Relaxed point defects in CuHg2GaTe4 (I-42m)

Each is one defect in a periodic cell, named by the atoms that it adds and removes. Nearby atoms may have rearranged, and its site needn't be the most stable one. Unless it was free, the lattice is the bulk crystal's, which may come from another functional.

One Cu vacancy (Cu15Ga16Hg32Te64, charge -1), relaxed in r2SCAN:
127
Lattice="12.5079 12.5079 0 -12.5079 12.5079 0 0 12.5079 12.7642" pbc="T T T"
Cu -6.265 6.29 0.018
Ga 3.13 9.41 0.003
Cu -0.002 12.54 0.002
Cu 6.267 12.547 0.006
Ga -9.357 15.687 0.044
Ga -3.128 15.666 0.005
Cu 0 18.811 0.001
Ga -3.132 21.909 0.032
Te -10.942 14.04 1.325
Te -1.473 23.512 1.299
Te -1.51 4.713 1.409
Te -4.688 7.799 1.438
Te 1.563 7.798 1.428
Te -7.767 10.977 1.414
Te -1.507 10.978 1.421
Te 4.752 10.983 1.422
Te -4.691 14.048 1.428
Te 1.563 14.05 1.431
Te 7.832 14.052 1.426
Te -1.502 17.237 1.422
Te 4.743 17.226 1.43
Te -7.728 17.264 1.431
Te -4.701 20.292 1.434
Te 1.565 20.309 1.433
Hg -9.426 12.517 3.129
Hg -0.091 21.887 3.124
Hg -3.062 24.88 3.128
Hg 0.05 28.027 3.131
Hg -0.005 9.329 3.197
Hg -3.122 12.457 3.196
Hg 3.134 12.451 3.198
Hg -6.267 15.577 3.198
Hg -0.015 15.579 3.2
Hg 6.256 15.559 3.189
Hg -9.379 18.701 3.197
Hg -3.119 18.712 3.199
Hg 3.113 18.71 3.186
Hg 9.41 18.697 3.185
Hg -6.258 21.834 3.199
Hg 6.235 21.854 3.185
Te -10.963 17.169 4.942
Te 7.813 17.182 4.949
Te -4.688 23.447 4.944
Te 1.556 23.431 4.908
Te -1.62 26.605 4.92
Te -1.625 7.857 4.969
Te -4.687 10.917 4.963
Te 1.555 10.93 4.967
Te -7.882 14.093 4.954
Te -1.623 14.101 4.977
Te 4.625 14.112 4.973
Te -4.69 17.174 4.959
Te 1.565 17.167 4.966
Te -7.886 20.366 4.968
Te -1.613 20.368 4.955
Te 4.631 20.358 4.956
Ga 0.004 25.043 6.346
Ga 0.001 6.281 6.381
Cu -3.116 9.419 6.407
Cu 3.124 9.422 6.395
Ga -6.253 12.535 6.381
Ga -0.006 12.534 6.42
Ga 6.256 12.543 6.385
Cu -9.387 15.666 6.366
Cu -3.123 15.671 6.395
Cu 3.117 15.654 6.41
Cu 9.389 15.656 6.353
Ga -6.258 18.791 6.377
Ga 0.005 18.794 6.382
Ga 6.249 18.789 6.381
Cu -3.126 21.931 6.37
Cu 3.116 21.93 6.353
Te -4.627 14.097 7.806
Te 1.617 14.099 7.845
Te -7.822 17.172 7.799
Te -1.547 17.175 7.817
Te 4.693 17.179 7.817
Te -10.895 20.367 7.81
Te -4.631 20.367 7.79
Te 1.629 20.369 7.796
Te 7.873 20.356 7.805
Te -7.822 23.447 7.82
Te -1.559 23.44 7.798
Te 4.688 23.425 7.799
Te -4.624 26.623 7.796
Te 1.621 26.61 7.788
Te -1.565 29.675 7.798
Te -1.561 10.919 7.853
Hg -3.084 12.52 9.629
Hg -0.06 15.523 9.629
Hg -3.136 18.705 9.56
Hg 3.101 18.698 9.581
Hg -6.253 21.834 9.564
Hg 0.002 21.84 9.566
Hg -12.422 21.887 9.639
Hg 6.275 21.855 9.578
Hg -9.449 24.882 9.634
Hg -3.135 24.957 9.57
Hg 3.12 24.962 9.565
Hg -6.26 28.065 9.581
Hg 0.01 28.086 9.566
Hg 6.263 28.087 9.563
Hg -3.115 31.22 9.576
Hg 3.115 31.213 9.564
Te -4.782 17.264 11.33
Te -7.808 20.284 11.328
Te -1.567 20.305 11.332
Te 4.688 20.311 11.328
Te -4.754 23.489 11.342
Te 1.505 23.489 11.344
Te 7.766 23.488 11.348
Te -7.836 26.559 11.34
Te -1.566 26.559 11.337
Te 4.688 26.556 11.333
Te -4.743 29.736 11.334
Te 1.498 29.742 11.344
Te -1.568 32.817 11.333
Te -1.569 14.039 11.437
Te 1.505 17.222 11.352
Te -11.033 23.506 11.465
Ga -3.156 15.684 12.717
Cu 6.265 18.8 12.746
Ga -9.375 21.901 12.73
Cu -0.003 18.785 12.763
Ga -3.133 21.914 12.76
Cu -6.271 25.051 12.758
Ga 3.126 28.17 12.759

Cu in place of one Hg atom (Cu17Ga16Hg31Te64, charge -1), relaxed in r2SCAN:
128
Lattice="12.5079 12.5079 0 -12.5079 12.5079 0 0 12.5079 12.7642" pbc="T T T"
Cu -6.251 6.297 0.001
Ga -9.375 9.433 0.007
Ga 3.117 9.414 0.015
Ga 9.387 9.436 0.019
Cu -6.26 12.557 0.001
Cu 6.256 12.561 0.001
Ga -3.122 15.673 0.004
Cu 0.031 0.098 0.07
Ga -3.08 3.18 0.056
Cu -0.031 6.239 0.059
Ga -9.433 15.629 0.066
Te -4.676 7.793 1.436
Te 1.581 7.779 1.442
Te -7.77 11.013 1.435
Te -1.5 10.978 1.415
Te 4.756 10.991 1.421
Te 7.839 14.042 1.428
Te -4.688 14.069 1.434
Te 1.568 14.057 1.43
Te -7.772 17.247 1.413
Te 4.759 17.23 1.42
Te -1.497 17.25 1.42
Te -4.686 20.309 1.428
Te 1.567 20.324 1.434
Te -1.509 23.521 1.436
Te -1.38 4.598 1.536
Te -11.094 14.208 1.578
Hg -3.038 6.148 3.125
Hg 3.021 25.025 3.112
Cu -0.005 3.139 3.193
Hg -0.02 9.286 3.187
Hg -3.125 12.443 3.177
Hg 3.146 12.456 3.201
Hg -6.313 15.588 3.186
Hg -0.01 15.581 3.192
Hg 6.284 15.573 3.191
Hg -3.122 18.709 3.201
Hg 3.139 18.707 3.178
Hg -6.265 21.826 3.206
Hg 6.242 21.839 3.178
Hg -0.002 21.876 3.196
Hg -9.419 18.61 3.25
Hg -3.048 25.056 3.271
Te -11.078 17.054 4.837
Te -1.463 26.762 4.813
Te 1.549 10.929 4.944
Te -7.903 14.098 4.947
Te -4.705 17.177 4.949
Te 7.833 17.196 4.938
Te -4.684 23.455 4.941
Te -1.635 7.843 4.958
Te -4.695 10.933 4.957
Te -1.631 14.114 4.958
Te 4.633 14.124 4.961
Te 1.556 17.19 4.954
Te -7.896 20.351 4.956
Te -1.618 20.374 4.959
Te 4.625 20.37 4.959
Te 1.574 23.448 4.958
Ga 0.029 6.247 6.322
Cu 9.439 15.644 6.304
Cu -9.432 15.7 6.315
Ga -0.021 25.103 6.315
Cu -3.121 9.419 6.381
Cu 3.131 9.423 6.374
Ga -6.258 12.564 6.373
Ga 0.003 12.551 6.38
Ga 6.266 12.552 6.377
Cu -3.123 15.686 6.384
Cu 3.125 15.679 6.386
Ga -6.26 18.798 6.378
Ga 0 18.806 6.387
Ga 6.259 18.793 6.367
Cu -3.128 21.939 6.376
Cu 3.133 21.934 6.388
Te -1.553 10.932 7.813
Te -4.623 14.122 7.803
Te 1.626 14.115 7.807
Te -7.833 17.174 7.782
Te -1.551 17.189 7.817
Te 4.7 17.184 7.812
Te -10.88 20.355 7.778
Te -4.626 20.37 7.795
Te 1.631 20.37 7.809
Te 7.889 20.358 7.8
Te -7.809 23.449 7.804
Te -1.553 23.459 7.785
Te 4.7 23.451 7.814
Te -4.597 26.633 7.769
Te 1.629 26.624 7.784
Te -1.557 29.684 7.786
Hg 0.006 28.087 9.548
Hg 0.015 15.583 9.594
Hg -3.146 18.707 9.58
Hg 3.105 18.681 9.584
Hg -6.246 21.838 9.569
Hg -0.024 21.83 9.568
Hg 6.267 21.828 9.57
Hg -9.383 24.955 9.59
Hg -3.141 24.955 9.559
Hg 3.094 24.964 9.568
Hg 9.388 24.974 9.583
Hg -6.24 28.055 9.567
Hg 6.267 28.116 9.572
Hg -3.117 31.194 9.571
Hg 3.121 31.219 9.565
Hg 0.045 34.347 9.577
Te -7.825 20.318 11.339
Te 4.676 20.312 11.336
Te -4.755 23.499 11.347
Te 1.491 23.489 11.344
Te 7.756 23.499 11.343
Te -1.57 26.57 11.33
Te 4.682 26.572 11.327
Te -4.757 29.74 11.343
Te 1.495 29.751 11.339
Te -1.57 32.834 11.334
Te -1.561 14.054 11.353
Te -4.735 17.237 11.371
Te 1.498 17.235 11.369
Te -1.563 20.285 11.358
Te -11.013 23.522 11.38
Te -7.837 26.572 11.357
Cu 6.25 18.799 12.761
Ga -3.13 21.916 12.757
Cu -0.003 25.057 12.761
Ga 3.122 28.182 12.759
Cu 0.001 31.326 12.761
